Relaxed structures: Im-3m Mo(111) on P4/nmm WO3(001)

5 cells of Mo(111) on 3 of WO3(001), with [1-21] along [110]; the film is strained by +1.0% and −2.8% in the plane and +0.8% along its normal. The learned potential PET-MAD placed the film on the substrate, for up to three pairs of terminations. DFT then relaxed up to 6 Å on each side of the interface, with the rest of the substrate held and the rest of the film rigid, and the same atoms of each slab alone.

The interface (Mo65O108W36), relaxed in r2SCAN+rVV10:
209
Lattice="5.3025 5.3025 0 -10.6049 5.3025 0 0 0 48" pbc="T T F"
O 0 2.65 6.719
O -5.303 7.953 6.719
O 0 7.953 6.719
W -5.297 2.653 8.404
W 0.006 2.653 8.404
W -5.297 7.955 8.404
O -1.353 1.298 8.68
O -6.662 3.998 8.669
O -3.957 4.006 8.669
O -1.36 3.998 8.669
O 1.346 4.006 8.669
O 3.942 3.998 8.669
O -9.254 6.601 8.678
O -6.656 6.601 8.68
O -3.952 6.601 8.678
O -1.353 6.601 8.68
O 1.351 6.601 8.678
O -3.957 9.309 8.669
W -7.949 5.304 9.095
W -2.647 5.304 9.095
W 2.656 5.304 9.095
O -5.305 2.655 10.727
O -0.003 2.655 10.727
O -5.305 7.958 10.727
O -7.952 5.3 10.812
O -2.65 5.3 10.812
O 2.653 5.3 10.812
W -5.302 2.651 12.481
W 0 2.651 12.481
W -5.302 7.954 12.481
O -1.326 1.326 12.738
O 1.326 1.326 12.738
O -6.628 3.977 12.738
O -3.977 3.977 12.738
O -1.326 3.977 12.738
O 1.326 3.977 12.738
O 3.977 3.977 12.738
O -6.628 6.628 12.738
O -3.977 6.628 12.738
O -1.326 6.628 12.738
O 1.326 6.628 12.738
O -3.977 9.279 12.738
W -7.954 5.303 12.994
W -2.651 5.303 12.994
W 2.651 5.303 12.994
O -5.302 2.651 14.648
O 0 2.651 14.648
O -5.302 7.954 14.648
O -7.954 5.303 14.747
O -2.651 5.303 14.747
O 2.651 5.303 14.747
W -5.302 2.651 16.401
W 0 2.651 16.401
W -5.302 7.954 16.401
O -1.326 1.326 16.658
O 1.326 1.326 16.658
O -6.628 3.977 16.658
O -3.977 3.977 16.658
O -1.326 3.977 16.658
O 1.326 3.977 16.658
O 3.977 3.977 16.658
O -6.628 6.628 16.658
O -3.977 6.628 16.658
O -1.326 6.628 16.658
O 1.326 6.628 16.658
O -3.977 9.279 16.658
W -7.954 5.303 16.915
W -2.651 5.303 16.915
W 2.651 5.303 16.915
O -5.302 2.651 18.569
O 0 2.651 18.569
O -5.302 7.954 18.569
O -7.954 5.303 18.668
O -2.651 5.303 18.668
O 2.651 5.303 18.668
W -5.302 2.651 20.322
W 0 2.651 20.322
W -5.302 7.954 20.322
O -1.326 1.326 20.578
O 1.326 1.326 20.578
O -6.628 3.977 20.578
O -3.977 3.977 20.578
O -1.326 3.977 20.578
O 1.326 3.977 20.578
O 3.977 3.977 20.578
O -6.628 6.628 20.578
O -3.977 6.628 20.578
O -1.326 6.628 20.578
O 1.326 6.628 20.578
O -3.977 9.279 20.578
W -7.954 5.303 20.835
W -2.651 5.303 20.835
W 2.651 5.303 20.835
O -5.302 2.651 22.489
O 0 2.651 22.489
O -5.302 7.954 22.489
O -7.954 5.303 22.588
O -2.651 5.303 22.588
O 2.651 5.303 22.588
W -5.302 2.651 24.242
W 0 2.651 24.242
W -5.302 7.954 24.242
O -1.326 1.326 24.499
O 1.326 1.326 24.499
O -6.628 3.977 24.499
O -3.977 3.977 24.499
O -1.326 3.977 24.499
O 1.326 3.977 24.499
O 3.977 3.977 24.499
O -6.628 6.628 24.499
O -3.977 6.628 24.499
O -1.326 6.628 24.499
O 1.326 6.628 24.499
O -3.977 9.279 24.499
W -7.954 5.306 24.575
W -2.64 5.305 24.625
W 2.626 5.307 24.747
O 0.04 2.832 26.393
O -5.157 7.748 26.404
O -7.947 5.292 26.489
O -2.581 5.343 26.52
O -0.018 7.811 26.491
O 2.451 5.36 26.558
O -6.9 8.952 28.011
W -0.045 2.626 28.111
W -5.367 7.921 28.11
O -1.116 1.137 28.246
W -0.031 7.939 28.235
O 1.465 1.505 28.337
O -4.256 4.21 28.345
W -8.022 5.256 28.303
O -6.902 3.725 28.428
W -2.732 5.274 28.371
O -1.601 3.684 28.536
W 2.738 5.243 28.543
O -3.774 6.83 28.568
O -4.332 9.47 28.574
O 1.073 4.142 28.676
O -6.431 6.398 28.717
O 1.582 6.961 28.734
O -1.107 6.428 28.764
O 3.855 4.761 30.083
O -2.694 5.066 30.376
O -8.179 5.297 30.357
Mo -3.017 2.618 30.545
Mo -4.881 10.149 30.647
Mo 1.226 3.941 30.714
Mo -1.854 7.125 30.706
Mo -6.035 6.06 30.773
Mo -5.362 3.48 31.527
Mo -1.062 4.563 31.562
Mo 3.054 5.786 31.558
Mo -8.626 6.918 31.587
Mo -4.375 7.795 31.573
Mo -7.816 4.228 32.34
Mo -3.664 5.324 32.329
Mo -0.464 2.15 32.405
Mo 0.584 6.378 32.44
Mo -6.815 8.503 32.481
Mo -2.925 2.873 33.314
Mo -6.097 6.035 33.341
Mo -1.876 7.105 33.313
Mo -5.04 10.298 33.303
Mo 1.335 3.959 33.407
Mo -5.392 3.56 34.232
Mo -1.17 4.614 34.227
Mo -8.597 6.746 34.227
Mo -4.321 7.806 34.236
Mo 3.082 5.704 34.279
Mo -0.455 2.148 35.147
Mo -7.875 4.271 35.131
Mo -3.634 5.328 35.136
Mo -6.802 8.512 35.144
Mo 0.594 6.408 35.152
Mo -2.94 2.853 36.054
Mo 1.302 3.913 36.054
Mo -6.121 6.034 36.054
Mo -1.879 7.095 36.054
Mo -5.061 10.276 36.054
Mo -5.412 3.561 37.012
Mo -1.17 4.622 37.012
Mo 3.072 5.682 37.012
Mo -8.594 6.742 37.012
Mo -4.352 7.803 37.012
Mo -0.466 2.144 37.906
Mo -7.89 4.265 37.906
Mo -3.648 5.326 37.906
Mo 0.594 6.386 37.906
Mo -6.829 8.507 37.906
Mo -2.937 2.853 38.813
Mo 1.305 3.913 38.813
Mo -6.119 6.034 38.813
Mo -1.877 7.095 38.813
Mo -5.058 10.276 38.813
Mo -5.411 3.561 39.81
Mo -1.169 4.622 39.81
Mo 3.073 5.682 39.81
Mo -8.593 6.743 39.81
Mo -4.351 7.803 39.81
Mo -0.471 2.137 40.557
Mo -7.895 4.258 40.557
Mo -3.653 5.319 40.557
Mo 0.589 6.379 40.557
Mo -6.834 8.5 40.557
Mo -2.946 2.839 41.278
Mo 1.296 3.899 41.278
Mo -6.128 6.02 41.278
Mo -1.886 7.081 41.278
Mo -5.067 10.262 41.278

The strained slab of Im-3m Mo(111) alone (Mo65), relaxed in r2SCAN+rVV10:
65
Lattice="5.3025 5.3025 0 -10.6049 5.3025 0 0 0 24" pbc="T T F"
Mo -2.986 3.115 6.767
Mo 1.256 4.176 6.767
Mo -10.41 5.237 6.767
Mo -6.167 6.297 6.767
Mo -1.925 7.357 6.767
Mo -5.467 3.822 7.494
Mo -1.225 4.883 7.494
Mo 3.017 5.943 7.494
Mo -8.649 7.004 7.494
Mo -4.406 8.064 7.494
Mo -0.536 2.398 8.235
Mo -7.959 4.519 8.235
Mo -3.717 5.579 8.235
Mo 0.525 6.64 8.235
Mo -6.899 8.761 8.235
Mo -3 3.118 9.239
Mo 1.242 4.178 9.239
Mo -10.424 5.239 9.239
Mo -6.182 6.299 9.239
Mo -1.94 7.36 9.239
Mo -5.473 3.824 10.134
Mo -1.231 4.884 10.134
Mo 3.011 5.945 10.134
Mo -8.654 7.005 10.134
Mo -4.412 8.066 10.134
Mo -0.53 2.408 11.076
Mo -7.954 4.529 11.076
Mo -3.712 5.59 11.076
Mo 0.53 6.65 11.076
Mo -6.893 8.771 11.076
Mo -3.015 3.112 11.989
Mo 1.226 4.173 11.989
Mo -10.439 5.233 11.989
Mo -6.197 6.294 11.989
Mo -1.955 7.354 11.989
Mo -5.488 3.821 12.947
Mo -1.246 4.881 12.947
Mo 2.996 5.942 12.947
Mo -8.669 7.002 12.947
Mo -4.428 8.063 12.947
Mo -0.542 2.404 13.842
Mo -7.966 4.525 13.842
Mo -3.724 5.585 13.842
Mo 0.518 6.646 13.842
Mo -6.905 8.767 13.842
Mo -3.013 3.112 14.748
Mo 1.229 4.173 14.748
Mo -10.437 5.233 14.748
Mo -6.195 6.294 14.748
Mo -1.953 7.354 14.748
Mo -5.487 3.821 15.746
Mo -1.245 4.881 15.746
Mo 2.997 5.942 15.746
Mo -8.669 7.002 15.746
Mo -4.427 8.063 15.746
Mo -0.547 2.397 16.493
Mo -7.971 4.518 16.493
Mo -3.729 5.578 16.493
Mo 0.513 6.639 16.493
Mo -6.91 8.76 16.493
Mo -3.022 3.098 17.214
Mo 1.22 4.159 17.214
Mo -6.204 6.28 17.214
Mo -1.962 7.34 17.214
Mo -5.143 10.522 17.214
